Relaxed structures from a DFT study of interstitial H in amorphous Ga-Zn oxide (Ga:Zn = 1:1)

They can include metastable forms and reference structures, such as a clean host or a free molecule. Learned potentials proposed many of the starting structures, and made any amorphous part.

A periodic cell (Ga36HO90Zn36, charge +1), relaxed in r2SCAN:
163
Lattice="12.6413 0 0 0 12.6413 0 0 0 12.6413" pbc="T T T"
O 11.27 1.436 0.079
O 7.951 11.98 0.163
Ga 10.409 2.963 0.372
Zn 8.721 7.818 0.419
O 5.626 9.844 0.36
O 3.924 2.681 0.552
O 11.403 4.515 0.601
Ga 4.244 11.007 0.881
O 8.94 5.745 0.985
O 6.414 4.476 1.13
Ga 11.621 9.374 1.103
O 2.374 7.692 1.163
Zn 12.241 0.324 1.255
Zn 7.548 0.89 1.288
O 11.088 11.229 1.319
Zn 2.659 1.298 1.403
O 1.374 12.424 1.433
O 11.453 7.551 1.58
Zn 6.198 8.243 1.613
Zn 7.243 10.795 1.586
O 9.09 2.846 1.679
Ga 5.344 3.062 1.674
Ga 10.901 5.829 1.915
O 8.012 8.994 1.867
Ga 8.058 4.468 2.089
O 5.566 11.773 2.092
Zn 0.797 7.351 2.339
O 0.43 9.523 2.396
O 3.346 10.433 2.537
Ga 1.586 10.994 2.515
O 6.622 2.014 2.558
O 1.47 2.527 2.564
O 0.003 5.597 2.708
Zn 3.384 8.407 2.79
O 8.454 12.124 2.752
Ga 10.248 11.757 2.934
O 11.311 0.649 3.106
O 3.604 0.972 3.153
Zn 10.143 2.218 3.182
Ga 0.649 4.02 3.215
O 9.851 5.008 3.248
O 5.225 7.909 3.159
O 4.452 3.584 3.312
Zn 8.936 9.026 3.574
Ga 4.665 12.228 3.612
O 7.19 4.925 3.668
Ga 2.887 2.578 3.869
O 2.178 7.353 3.935
O 10.484 10.216 3.853
O 11.782 3.192 4.119
Ga 7.034 1.818 4.298
Zn 12.305 10.006 4.299
O 0.993 11.465 4.266
Zn 7.607 11.504 4.415
Zn 12.582 1.335 4.548
O 2.044 4.267 4.457
Ga 5.612 4.412 4.507
O 9.634 7.533 4.504
O 7.274 9.669 4.487
O 8.863 1.798 4.569
Zn 8.437 6.006 4.642
H 0.687 7.843 4.727
Ga 6.084 8.332 4.749
O 6.18 0.188 4.785
Ga 10.759 4.572 4.802
Ga 2.832 5.894 4.831
O 1.924 1.542 5.256
O 0.119 8.392 5.332
O 3.86 11.688 5.301
O 4.594 5.656 5.38
O 6.346 3.003 5.513
Ga 2.088 12.295 5.471
O 11.681 5.945 5.582
O 7.117 7.024 5.711
O 9.004 11.764 5.717
Ga 10.912 7.688 5.769
Ga 9.653 0.833 5.939
O 9.304 4.442 6.027
O 11.461 0.875 6.079
O 4.895 8.453 6.127
Zn 5.283 0.094 6.47
O 2.097 6.254 6.557
Zn 4.201 10.102 6.6
Zn 1.674 8.178 6.822
O 10.804 9.409 6.759
Zn 7.764 3.158 6.879
Zn 5.378 6.714 6.969
Ga 9.263 10.481 6.97
Zn 0.26 5.795 7.052
Zn 2.518 1.938 7.224
Ga 8.105 7.522 7.24
O 1.424 12.438 7.186
O 9.868 6.973 7.309
O 2.448 9.791 7.279
O 8.759 1.564 7.36
O 3.551 3.58 7.395
O 7.934 9.308 7.548
Ga 10.134 5.161 7.554
Zn 12.347 1.019 7.739
O 4.322 1.025 7.823
O 11.795 4.43 7.878
Ga 2.979 5.185 7.883
O 5.359 11.157 7.873
O 0.215 7.593 8.099
O 6.994 6.574 8.347
Ga 11.727 9.049 8.341
O 1.042 2.173 8.423
O 6.613 3.557 8.403
Ga 1.693 11.056 8.365
O 4.19 6.383 8.496
O 9.363 11.514 8.479
Zn 4.863 2.838 8.656
Zn 6.455 9.768 8.746
Ga 9.246 0.656 8.898
O 9.195 4.54 8.983
O 0.126 10.421 8.998
Ga 0.43 3.709 9.076
O 1.585 5.141 9.1
Ga 4.487 12.299 9.096
O 10.944 1.424 9.233
Ga 7.373 5.006 9.168
O 2.858 11.668 9.681
Zn 10.377 3.235 9.823
Zn 0.965 6.914 9.802
O 10.636 8.868 9.771
O 5.304 8.613 10.009
Zn 9.366 10.311 10.038
Ga 4.14 7.192 10.133
O 8.159 1.084 10.262
O 4.183 2.627 10.477
O 7.433 10.194 10.495
O 5.43 0.044 10.567
O 12.152 3.603 10.647
O 2.454 7.669 10.752
Zn 11.611 0.723 10.949
Zn 12.257 10.717 10.883
O 7.249 4.79 11.008
O 10.538 11.645 10.951
Zn 7.223 12.195 11.032
Zn 7.554 2.668 11.187
O 12.279 6.559 11.162
O 9.441 6.908 11.292
Ga 11.007 7.935 11.344
O 0.626 12.37 11.264
O 4.315 5.836 11.479
Ga 6.3 9.046 11.483
Ga 2.345 11.929 11.52
O 9.403 3.489 11.557
Zn 3.301 3.858 11.604
Ga 4.809 1.426 11.77
Ga 8.921 5.287 11.774
Ga 12.619 4.893 11.888
O 12.567 9.194 12.066
O 1.75 4.743 12.271
Zn 6.021 5.665 12.326
Zn 1.822 8.841 12.259
O 2.87 10.394 12.367
O 6.442 1.873 12.529
Zn 2.719 6.369 12.525
O 6.748 7.511 12.479
O 10.058 9.173 12.547
O 3.669 0.129 12.596
Zn 9.683 11.22 12.598

A periodic cell (Ga36HO90Zn36, charge +1), relaxed in HSE06:
163
Lattice="12.6413 0 0 0 12.6413 0 0 0 12.6413" pbc="T T T"
O 11.295 1.467 0.093
O 7.928 11.927 0.165
Ga 10.417 2.981 0.384
Zn 8.732 7.805 0.415
O 5.615 9.827 0.369
O 3.935 2.678 0.557
O 11.402 4.54 0.583
Ga 4.244 11.007 0.872
O 8.941 5.747 0.978
O 6.419 4.469 1.121
Ga 11.633 9.376 1.098
O 2.376 7.688 1.158
Zn 12.227 0.331 1.283
Zn 7.416 0.785 1.306
O 11.08 11.227 1.33
Zn 2.659 1.296 1.402
O 1.366 12.43 1.434
O 11.467 7.561 1.597
Zn 6.208 8.214 1.613
Zn 7.237 10.744 1.599
O 9.127 2.903 1.706
Ga 5.346 3.07 1.678
Ga 10.918 5.837 1.913
O 8.018 8.957 1.872
Ga 8.062 4.479 2.081
O 5.57 11.79 2.077
Zn 0.805 7.348 2.339
O 0.438 9.541 2.39
O 3.352 10.445 2.525
Ga 1.593 11.006 2.512
O 6.623 2.016 2.557
O 1.48 2.54 2.559
O 0.015 5.586 2.695
Zn 3.384 8.404 2.784
O 8.44 12.092 2.755
Ga 10.236 11.757 2.936
O 11.293 0.648 3.12
O 3.606 0.976 3.153
Zn 10.129 2.22 3.202
Ga 0.657 4.021 3.218
O 5.221 7.9 3.155
O 4.46 3.581 3.314
O 9.868 5.059 3.257
Zn 8.936 9.035 3.587
Ga 4.665 12.234 3.603
O 7.19 4.939 3.651
Ga 2.887 2.581 3.86
O 2.177 7.355 3.937
O 10.483 10.232 3.867
O 11.784 3.207 4.121
Ga 7.029 1.818 4.294
Zn 12.311 10.013 4.282
O 1.007 11.468 4.26
O 2.055 4.272 4.445
O 7.242 9.676 4.446
Zn 7.607 11.507 4.439
Ga 5.62 4.42 4.497
O 9.621 7.554 4.538
Zn 12.563 1.35 4.57
O 8.851 1.771 4.578
Zn 8.442 6.005 4.644
H 0.677 7.852 4.73
Ga 6.081 8.326 4.742
O 6.171 0.193 4.779
Ga 10.777 4.601 4.795
Ga 2.832 5.898 4.829
O 1.925 1.544 5.249
O 0.115 8.403 5.329
O 3.858 11.689 5.289
O 4.593 5.654 5.37
O 6.363 3.018 5.497
Ga 2.091 12.302 5.465
O 11.69 5.965 5.588
O 7.117 7.029 5.706
O 8.996 11.755 5.743
Ga 10.909 7.694 5.783
Ga 9.643 0.822 5.952
O 9.321 4.448 6.01
O 11.447 0.878 6.092
O 4.904 8.457 6.123
Zn 5.273 0.076 6.468
O 2.1 6.257 6.55
Zn 4.193 10.097 6.599
Zn 1.662 8.185 6.806
O 10.801 9.403 6.778
Zn 7.758 3.143 6.887
Zn 5.375 6.716 6.964
Ga 9.266 10.474 6.989
Zn 0.258 5.812 7.068
Zn 2.515 1.948 7.221
Ga 8.103 7.517 7.234
O 1.424 12.434 7.177
O 9.862 6.966 7.313
O 2.447 9.79 7.282
O 8.758 1.552 7.371
O 3.545 3.587 7.409
Ga 10.129 5.157 7.545
O 7.933 9.302 7.545
O 4.32 1.022 7.818
Zn 12.339 1.012 7.752
O 11.787 4.435 7.871
Ga 2.977 5.195 7.875
O 5.352 11.153 7.873
O 0.222 7.608 8.102
O 6.999 6.561 8.335
Ga 11.733 9.055 8.348
O 1.03 2.185 8.405
O 6.606 3.563 8.399
Ga 1.694 11.058 8.358
O 4.184 6.387 8.496
O 9.366 11.509 8.49
Zn 4.859 2.837 8.658
Zn 6.456 9.766 8.75
Ga 9.248 0.649 8.909
O 9.19 4.523 8.964
O 0.129 10.428 8.99
Ga 0.423 3.716 9.06
O 1.568 5.152 9.069
Ga 4.483 12.3 9.089
O 10.938 1.417 9.249
Ga 7.378 5 9.165
O 2.858 11.668 9.671
Zn 10.38 3.24 9.825
Zn 0.973 6.917 9.803
O 10.651 8.873 9.78
O 5.307 8.603 10.018
Zn 9.369 10.305 10.046
Ga 4.145 7.187 10.133
O 8.155 1.07 10.263
O 4.179 2.621 10.48
O 7.429 10.183 10.497
O 5.42 0.038 10.561
O 12.155 3.623 10.631
O 2.465 7.664 10.758
Zn 12.253 10.721 10.876
Zn 11.611 0.72 10.973
O 7.267 4.789 11.002
O 10.532 11.643 10.967
Zn 7.213 12.188 11.033
Zn 7.574 2.649 11.216
O 12.294 6.572 11.169
O 0.634 12.367 11.244
O 9.463 6.894 11.29
Ga 11.015 7.934 11.346
O 4.323 5.835 11.478
Ga 6.297 9.044 11.489
Ga 2.347 11.93 11.508
O 9.41 3.487 11.564
Zn 3.311 3.853 11.621
Ga 4.803 1.421 11.762
Ga 8.929 5.284 11.775
Ga 12.623 4.9 11.879
O 12.573 9.203 12.067
O 1.749 4.745 12.257
Zn 6.035 5.661 12.31
Zn 1.831 8.846 12.262
O 2.874 10.402 12.358
O 6.434 1.843 12.524
Zn 2.719 6.367 12.512
O 6.755 7.509 12.471
O 3.663 0.129 12.586
O 10.07 9.162 12.551
Zn 9.68 11.211 12.611

A periodic cell (Ga36HO90Zn36, charge -1), relaxed in r2SCAN:
163
Lattice="12.6413 0 0 0 12.6413 0 0 0 12.6413" pbc="T T T"
Zn 2.72 6.376 0.036
O 11.322 1.439 0.065
O 7.911 11.915 0.107
Ga 10.464 2.976 0.356
O 5.602 9.746 0.374
O 3.907 2.634 0.572
O 11.462 4.53 0.643
Zn 8.902 7.77 0.55
Ga 4.245 11.015 0.76
O 8.883 5.65 0.974
O 6.363 4.448 1.132
Ga 11.551 9.326 1.091
Zn 12.197 0.262 1.258
Zn 7.203 0.679 1.29
O 2.433 7.698 1.332
O 11.026 11.192 1.302
Zn 2.67 1.192 1.418
O 10.884 7.604 1.536
Zn 7.196 10.724 1.525
O 1.327 12.365 1.459
O 9.132 2.848 1.628
Zn 6.285 8.131 1.622
Ga 5.325 3.027 1.683
O 5.55 11.971 1.789
O 8.037 8.988 1.896
Ga 10.932 5.838 1.967
Ga 8.03 4.374 2.058
O 0.399 9.426 2.365
O 6.691 2.067 2.543
O 1.512 2.546 2.529
O 3.36 10.459 2.463
Ga 1.556 10.921 2.515
O 0.079 5.753 2.701
Zn 3.58 8.434 2.816
O 8.345 12.023 2.759
Ga 10.154 11.729 2.917
Zn 0.91 7.521 2.964
O 11.261 0.606 3.094
Zn 10.121 2.186 3.118
Ga 0.713 4.096 3.147
O 3.61 0.816 3.182
O 9.896 4.929 3.234
O 5.396 7.903 3.239
O 4.478 3.502 3.354
Zn 9.055 8.933 3.546
Ga 4.683 11.947 3.546
O 7.212 4.881 3.649
Ga 2.907 2.486 3.839
O 10.497 10.21 3.817
O 11.859 3.198 4.015
H 5.492 10.597 3.985
O 2.498 7.476 4.185
Ga 7.059 1.768 4.291
O 0.979 11.391 4.259
O 2.106 4.291 4.379
O 9.706 7.391 4.43
Zn 12.26 9.982 4.406
Zn 7.492 11.375 4.44
Zn 12.55 1.369 4.516
O 8.895 1.798 4.547
Ga 5.664 4.354 4.528
Zn 8.459 5.943 4.636
O 6.211 0.202 4.802
Ga 10.764 4.471 4.789
Ga 6.244 8.348 4.84
O 7.627 9.524 4.781
Ga 2.947 5.837 4.904
O 0.006 8.245 5.086
O 1.889 1.545 5.255
O 4.693 5.6 5.442
O 3.761 11.718 5.416
O 6.395 2.966 5.523
Ga 2.021 12.29 5.474
O 11.658 5.79 5.66
Ga 10.977 7.616 5.69
O 8.998 11.755 5.667
O 7.187 6.933 5.77
Ga 9.649 0.806 5.919
O 9.324 4.359 6.025
O 11.458 0.94 6.063
Zn 1.583 8.15 6.244
O 5.086 8.48 6.253
Zn 5.22 0.098 6.413
Zn 4.142 10.067 6.509
O 2.13 6.169 6.575
O 10.781 9.394 6.703
Zn 7.799 3.126 6.888
Ga 9.217 10.435 6.898
Zn 5.436 6.689 7.036
Zn 0.294 5.781 7.084
O 2.369 9.649 7.118
Zn 2.532 1.957 7.206
O 1.289 12.348 7.171
O 9.922 6.946 7.287
Ga 8.162 7.485 7.284
O 8.783 1.531 7.36
O 3.564 3.582 7.402
Ga 10.197 5.133 7.505
Zn 12.364 0.978 7.737
O 7.979 9.255 7.663
O 4.295 1.016 7.819
O 5.33 11.106 7.846
Ga 2.999 5.183 7.935
O 11.833 4.402 7.957
O 0.236 7.556 8.025
Ga 11.716 8.972 8.259
Ga 1.664 10.902 8.253
O 1.069 2.149 8.421
O 6.619 3.528 8.395
O 7.043 6.553 8.408
O 9.367 11.481 8.422
O 4.24 6.334 8.57
Zn 4.87 2.818 8.658
Zn 6.389 9.695 8.716
Ga 9.274 0.609 8.89
O 9.221 4.502 8.928
O 0.135 10.301 8.992
Ga 4.462 12.243 9.041
Ga 0.492 3.684 9.117
O 10.966 1.407 9.224
Ga 7.409 4.956 9.17
O 1.635 5.125 9.182
O 2.83 11.562 9.573
O 10.631 8.823 9.708
Zn 10.44 3.246 9.787
Zn 0.978 6.969 9.754
Zn 9.341 10.256 9.972
O 5.297 8.56 10.054
O 8.16 1.03 10.241
Ga 4.107 7.165 10.201
O 5.384 0.027 10.523
O 4.145 2.66 10.472
O 7.407 10.158 10.469
O 12.205 3.58 10.689
O 2.429 7.64 10.833
Zn 12.215 10.636 10.847
Zn 11.614 0.688 10.941
O 10.527 11.633 10.882
O 7.256 4.725 11.008
Zn 7.184 12.149 10.976
O 12.284 6.557 11.125
Zn 7.611 2.595 11.225
O 0.594 12.287 11.226
O 9.451 6.854 11.288
Ga 10.976 7.91 11.288
Ga 2.316 11.853 11.397
O 9.454 3.466 11.525
Ga 6.35 8.981 11.497
O 4.299 5.831 11.571
Ga 4.754 1.419 11.724
Zn 3.31 3.887 11.65
Ga 8.909 5.252 11.785
Ga 0.007 4.92 11.893
O 12.555 9.144 12.1
Zn 6.049 5.646 12.321
O 2.873 10.349 12.292
O 1.76 4.759 12.356
Zn 1.803 8.792 12.404
O 10.015 9.225 12.394
O 3.56 0.134 12.475
O 6.392 1.835 12.486
O 6.826 7.461 12.494
Zn 9.658 11.221 12.53

A periodic cell (Ga36HO90Zn36, charge -1), relaxed in HSE06:
163
Lattice="12.6413 0 0 0 12.6413 0 0 0 12.6413" pbc="T T T"
O 11.329 1.452 0.077
O 7.92 11.914 0.115
Ga 10.457 2.979 0.355
O 5.613 9.744 0.38
O 3.919 2.634 0.58
O 11.455 4.528 0.629
Zn 8.923 7.767 0.552
Ga 4.252 11.007 0.76
O 8.882 5.648 0.968
O 6.364 4.447 1.13
Ga 11.566 9.324 1.084
Zn 12.197 0.269 1.276
Zn 7.175 0.67 1.286
O 2.45 7.696 1.273
O 11.04 11.185 1.317
Zn 2.675 1.183 1.424
O 10.917 7.59 1.511
Zn 7.212 10.72 1.528
O 1.327 12.356 1.459
O 9.142 2.868 1.639
Zn 6.315 8.132 1.622
Ga 5.327 3.034 1.691
O 5.552 11.966 1.789
O 8.059 8.982 1.898
Ga 10.942 5.831 1.955
Ga 8.029 4.385 2.055
O 0.411 9.409 2.358
O 3.358 10.443 2.436
O 6.686 2.063 2.543
O 1.52 2.548 2.527
Ga 1.564 10.913 2.509
O 0.089 5.728 2.674
Zn 0.992 7.47 2.793
Zn 3.598 8.43 2.802
O 8.364 12.008 2.764
Ga 10.17 11.72 2.928
O 11.257 0.607 3.102
Zn 10.104 2.174 3.13
O 3.613 0.815 3.189
Ga 0.716 4.084 3.154
O 9.905 4.952 3.231
O 5.409 7.902 3.226
O 4.479 3.498 3.356
Ga 4.693 11.96 3.548
O 7.208 4.89 3.64
Zn 9.059 8.948 3.57
Ga 2.904 2.485 3.837
O 10.516 10.212 3.832
O 11.854 3.209 4.018
H 5.455 10.591 3.985
O 2.491 7.43 4.09
O 0.998 11.372 4.249
Ga 7.046 1.771 4.29
O 2.106 4.282 4.379
Zn 12.293 9.935 4.375
Zn 12.534 1.385 4.537
Ga 5.66 4.362 4.52
O 9.703 7.402 4.453
Zn 7.51 11.394 4.45
O 8.879 1.779 4.553
Zn 8.457 5.945 4.644
O 6.205 0.204 4.802
Ga 10.767 4.492 4.78
Ga 6.236 8.355 4.83
O 7.601 9.537 4.759
Ga 2.929 5.846 4.885
O 1.886 1.536 5.248
O 12.637 8.274 5.206
O 4.673 5.593 5.431
O 3.751 11.716 5.427
O 6.4 2.98 5.51
Ga 2.016 12.284 5.468
O 11.64 5.795 5.682
Ga 10.964 7.628 5.719
O 8.993 11.753 5.699
O 7.18 6.946 5.763
Ga 9.637 0.804 5.929
O 9.324 4.363 6.008
O 11.44 0.948 6.071
O 5.067 8.479 6.224
Zn 5.212 0.074 6.419
Zn 1.532 8.156 6.374
Zn 4.135 10.063 6.523
O 2.118 6.179 6.557
O 10.74 9.391 6.752
Zn 7.788 3.119 6.894
Ga 9.203 10.441 6.933
Zn 5.425 6.696 7.013
Zn 0.282 5.782 7.097
Zn 2.53 1.957 7.205
O 2.385 9.649 7.179
O 1.277 12.34 7.159
O 9.899 6.94 7.294
Ga 8.146 7.488 7.282
O 8.777 1.528 7.368
O 3.553 3.586 7.412
Ga 10.188 5.132 7.489
Zn 12.354 0.972 7.741
O 7.953 9.255 7.656
O 4.296 1.018 7.819
Ga 2.992 5.192 7.909
O 5.324 11.11 7.86
O 11.814 4.395 7.959
O 0.225 7.559 8.056
Ga 11.708 8.983 8.275
Ga 1.662 10.922 8.267
O 1.058 2.153 8.406
O 6.612 3.535 8.398
O 7.032 6.545 8.393
O 4.222 6.347 8.547
O 9.337 11.485 8.451
Zn 4.862 2.821 8.659
Zn 6.393 9.711 8.738
Ga 9.267 0.614 8.899
O 9.212 4.496 8.908
O 0.13 10.313 8.988
Ga 4.46 12.255 9.045
Ga 0.484 3.682 9.102
O 1.613 5.129 9.136
O 10.955 1.403 9.233
Ga 7.41 4.959 9.163
O 2.824 11.595 9.575
O 10.643 8.828 9.731
Zn 10.44 3.256 9.778
Zn 0.979 6.952 9.77
Zn 9.348 10.254 9.996
O 5.307 8.553 10.063
O 8.15 1.034 10.239
Ga 4.123 7.158 10.181
O 5.38 0.018 10.53
O 4.146 2.646 10.477
O 7.408 10.156 10.486
O 12.207 3.587 10.675
O 2.449 7.629 10.82
Zn 12.215 10.644 10.846
O 10.526 11.637 10.899
Zn 11.615 0.69 10.954
O 7.271 4.734 10.999
Zn 7.185 12.154 10.987
O 12.298 6.558 11.148
Zn 7.613 2.599 11.225
O 0.602 12.291 11.222
O 9.473 6.849 11.297
Ga 10.99 7.908 11.302
Ga 2.322 11.871 11.399
O 9.456 3.471 11.524
O 4.317 5.821 11.543
Ga 6.352 8.978 11.505
Ga 4.758 1.414 11.726
Zn 3.321 3.869 11.667
Ga 8.915 5.254 11.785
Ga 0.006 4.91 11.89
O 12.568 9.152 12.097
O 1.759 4.752 12.332
Zn 6.061 5.646 12.312
O 2.897 10.364 12.266
Zn 1.824 8.813 12.364
O 10.034 9.226 12.402
O 3.561 0.142 12.48
O 6.393 1.83 12.478
O 6.834 7.46 12.49
Zn 2.723 6.372 12.613
Zn 9.671 11.226 12.551

A periodic cell (Ga36HO90Zn36, charge +1), relaxed in r2SCAN:
163
Lattice="12.6413 0 0 0 12.6413 0 0 0 12.6413" pbc="T T T"
O 11.261 1.399 0.073
O 7.946 12.011 0.154
Ga 10.424 2.946 0.337
Zn 8.752 7.834 0.396
O 5.63 9.822 0.36
O 3.924 2.633 0.562
O 11.443 4.47 0.662
Ga 4.233 10.972 0.88
O 8.937 5.703 0.985
O 6.414 4.446 1.144
Ga 11.547 9.399 1.058
Zn 12.256 0.306 1.242
Zn 7.631 0.961 1.249
O 2.288 7.611 1.293
O 11.072 11.241 1.293
Zn 2.654 1.25 1.383
O 11.311 7.547 1.506
O 1.374 12.386 1.468
O 9.071 2.777 1.627
Zn 6.262 8.239 1.59
Zn 7.256 10.824 1.579
Ga 5.345 3.026 1.677
O 8.051 9.018 1.841
Ga 10.845 5.806 1.912
Ga 8.06 4.425 2.098
O 5.541 11.718 2.104
Zn 0.578 7.454 2.32
O 0.376 9.48 2.348
O 1.471 2.552 2.519
O 3.312 10.354 2.499
Ga 1.56 10.934 2.525
O 6.624 1.976 2.562
Zn 3.454 8.37 2.692
O 8.471 12.127 2.748
O 12.612 5.677 2.775
Ga 10.262 11.732 2.935
O 11.336 0.616 3.107
O 3.592 0.943 3.139
Zn 10.151 2.162 3.126
Ga 0.634 4.051 3.149
O 5.288 7.854 3.114
O 9.827 4.915 3.221
O 4.456 3.546 3.328
Zn 8.967 8.973 3.556
Ga 4.686 12.233 3.619
O 7.194 4.866 3.689
Ga 2.869 2.552 3.833
O 10.492 10.175 3.81
O 11.795 3.173 4.057
Ga 7.074 1.754 4.293
O 0.989 11.368 4.276
O 2.042 4.282 4.385
O 2.794 7.54 4.439
Zn 12.293 9.889 4.363
Zn 7.64 11.463 4.401
Zn 12.582 1.341 4.545
Ga 5.646 4.307 4.538
O 9.626 7.444 4.463
O 7.308 9.63 4.487
O 8.903 1.779 4.552
Zn 8.411 5.957 4.686
Ga 6.127 8.293 4.714
O 6.2 0.136 4.782
Ga 10.702 4.47 4.786
Ga 2.912 5.737 5.012
H 3.556 7.895 5.003
O 1.911 1.521 5.228
O 12.625 8.241 5.231
O 3.86 11.66 5.282
Ga 2.081 12.261 5.439
O 6.363 2.899 5.531
O 4.669 5.512 5.5
O 11.54 5.78 5.728
O 7.105 7.017 5.737
Ga 10.924 7.648 5.721
O 9.017 11.752 5.715
Ga 9.667 0.817 5.943
O 9.25 4.382 6.025
O 4.789 8.373 5.979
O 11.476 0.887 6.084
Zn 5.279 0.047 6.46
Zn 1.466 8.165 6.473
O 2.074 6.125 6.637
Zn 4.157 10.033 6.598
O 10.746 9.416 6.771
Zn 7.771 3.131 6.903
Zn 5.394 6.676 7.002
Ga 9.236 10.479 6.992
Zn 0.242 5.757 7.092
Zn 2.518 1.874 7.242
O 2.383 9.675 7.186
O 1.469 12.411 7.172
O 9.854 6.981 7.298
Ga 8.109 7.527 7.262
O 8.772 1.539 7.364
O 3.519 3.538 7.438
Ga 10.172 5.165 7.486
O 7.878 9.31 7.533
Zn 12.349 1.008 7.749
O 4.336 0.988 7.82
O 5.313 11.087 7.848
O 11.797 4.407 8.005
Ga 2.975 5.138 7.995
O 0.214 7.556 8.087
Ga 11.714 9.006 8.3
Ga 1.691 10.96 8.294
O 6.605 3.549 8.411
O 6.987 6.583 8.365
O 1.053 2.13 8.457
O 4.2 6.358 8.54
O 9.286 11.504 8.507
Zn 4.866 2.803 8.665
Zn 6.449 9.763 8.772
Ga 9.253 0.649 8.916
O 9.199 4.551 8.927
O 0.113 10.393 8.96
Ga 0.469 3.665 9.144
Ga 4.466 12.248 9.079
O 10.949 1.426 9.232
Ga 7.388 5.001 9.154
O 1.634 5.085 9.259
O 2.848 11.572 9.641
Zn 10.415 3.28 9.769
Zn 0.962 6.914 9.787
O 10.647 8.845 9.758
O 5.28 8.603 10.026
Zn 9.379 10.282 10.053
Ga 4.126 7.174 10.177
O 8.148 1.082 10.264
O 5.413 0.019 10.543
O 4.168 2.613 10.488
O 7.43 10.182 10.504
O 12.175 3.539 10.712
O 2.437 7.621 10.827
Zn 12.258 10.696 10.839
Zn 11.652 0.727 10.933
O 10.558 11.656 10.912
O 7.253 4.782 11.001
Zn 7.212 12.189 11.018
Zn 7.555 2.674 11.165
O 12.293 6.53 11.18
O 9.456 6.897 11.307
Ga 11.023 7.917 11.329
O 0.64 12.333 11.278
O 9.431 3.496 11.526
O 4.309 5.832 11.541
Ga 6.303 9.028 11.484
Ga 2.358 11.861 11.479
Zn 3.289 3.837 11.631
Ga 4.804 1.399 11.764
Ga 8.918 5.278 11.77
Ga 12.636 4.867 11.915
O 12.552 9.173 12.058
Zn 6.033 5.645 12.342
Zn 1.792 8.804 12.309
O 1.751 4.704 12.365
O 2.87 10.335 12.357
O 6.438 1.874 12.51
O 6.78 7.491 12.461
O 10.032 9.222 12.469
O 3.662 0.079 12.571
Zn 2.699 6.344 12.578
Zn 9.685 11.293 12.559
